Relaxed structures: Pnma GeSe(100) on F-43m ScPdSb(110)

5 cells of GeSe(100) on 3 of ScPdSb(110), with [001] along [1-10]; the film is strained by +0.3% and −2.1% in the plane and +0.7% along its normal. The learned potential PET-MAD placed the film on the substrate, for up to three pairs of terminations. DFT then relaxed up to 6 Å on each side of the interface, with the rest of the substrate held and the rest of the film rigid, and the same atoms of each slab alone.

The strained slab of Pnma GeSe(100) alone (50 Ge and 50 Se atoms), relaxed in r2SCAN+rVV10:
100
Lattice="4.4745 0 0 0 18.9837 0 0 0 38.4" pbc="T T F"
Ge 1.748 0.857 6.832
Ge 1.748 4.654 6.83
Ge 1.747 8.45 6.829
Ge 1.747 12.246 6.829
Ge 1.748 16.043 6.832
Se 3.46 2.756 7.013
Se 3.461 6.552 7.011
Se 3.461 10.348 7.011
Se 3.461 14.144 7.012
Se 3.46 17.941 7.013
Se 1.23 0.857 9.307
Se 1.23 4.654 9.305
Se 1.23 8.451 9.304
Se 1.23 12.248 9.305
Se 1.23 16.045 9.306
Ge 3.993 2.755 9.506
Ge 3.993 6.552 9.505
Ge 3.994 10.349 9.504
Ge 3.993 14.146 9.506
Ge 3.993 17.943 9.507
Ge 2.966 0.863 12.327
Ge 2.966 4.66 12.327
Ge 2.966 8.457 12.327
Ge 2.966 12.253 12.327
Ge 2.966 16.05 12.327
Se 1.269 2.754 12.586
Se 1.269 6.551 12.586
Se 1.269 10.348 12.586
Se 1.269 14.144 12.586
Se 1.269 17.941 12.586
Se 3.504 0.856 14.835
Se 3.504 4.653 14.835
Se 3.504 8.45 14.835
Se 3.504 12.246 14.835
Se 3.504 16.043 14.835
Ge 0.726 2.76 15.095
Ge 0.726 6.557 15.095
Ge 0.726 10.354 15.095
Ge 0.726 14.15 15.095
Ge 0.726 17.947 15.095
Ge 1.748 0.845 17.818
Ge 1.748 4.642 17.818
Ge 1.748 8.439 17.818
Ge 1.748 12.236 17.818
Ge 1.748 16.032 17.818
Se 3.444 2.751 18.075
Se 3.444 6.548 18.075
Se 3.444 10.345 18.075
Se 3.444 14.141 18.075
Se 3.444 17.938 18.075
Se 1.204 0.853 20.323
Se 1.204 4.65 20.323
Se 1.204 8.447 20.323
Se 1.204 12.243 20.323
Se 1.204 16.04 20.323
Ge 3.982 2.744 20.583
Ge 3.982 6.541 20.583
Ge 3.982 10.338 20.583
Ge 3.982 14.134 20.583
Ge 3.982 17.931 20.583
Ge 2.966 0.863 23.305
Ge 2.966 4.66 23.305
Ge 2.966 8.457 23.305
Ge 2.966 12.253 23.305
Ge 2.966 16.05 23.305
Se 1.269 2.754 23.564
Se 1.269 6.551 23.564
Se 1.269 10.348 23.564
Se 1.269 14.144 23.564
Se 1.269 17.941 23.564
Se 3.504 0.856 25.813
Se 3.504 4.653 25.813
Se 3.504 8.45 25.813
Se 3.504 12.246 25.813
Se 3.504 16.043 25.813
Ge 0.726 2.76 26.073
Ge 0.726 6.557 26.073
Ge 0.726 10.354 26.073
Ge 0.726 14.15 26.073
Ge 0.726 17.947 26.073
Ge 1.761 0.856 28.934
Ge 1.761 4.653 28.934
Ge 1.761 8.45 28.934
Ge 1.761 12.247 28.934
Ge 1.761 16.043 28.934
Se 3.477 2.753 29.128
Se 3.477 6.55 29.128
Se 3.477 10.347 29.128
Se 3.477 14.144 29.128
Se 3.477 17.94 29.128
Se 1.229 0.853 31.419
Se 1.229 4.65 31.419
Se 1.229 8.446 31.419
Se 1.229 12.243 31.419
Se 1.229 16.04 31.419
Ge 3.986 2.751 31.609
Ge 3.986 6.548 31.609
Ge 3.986 10.344 31.609
Ge 3.986 14.141 31.609
Ge 3.986 17.938 31.609
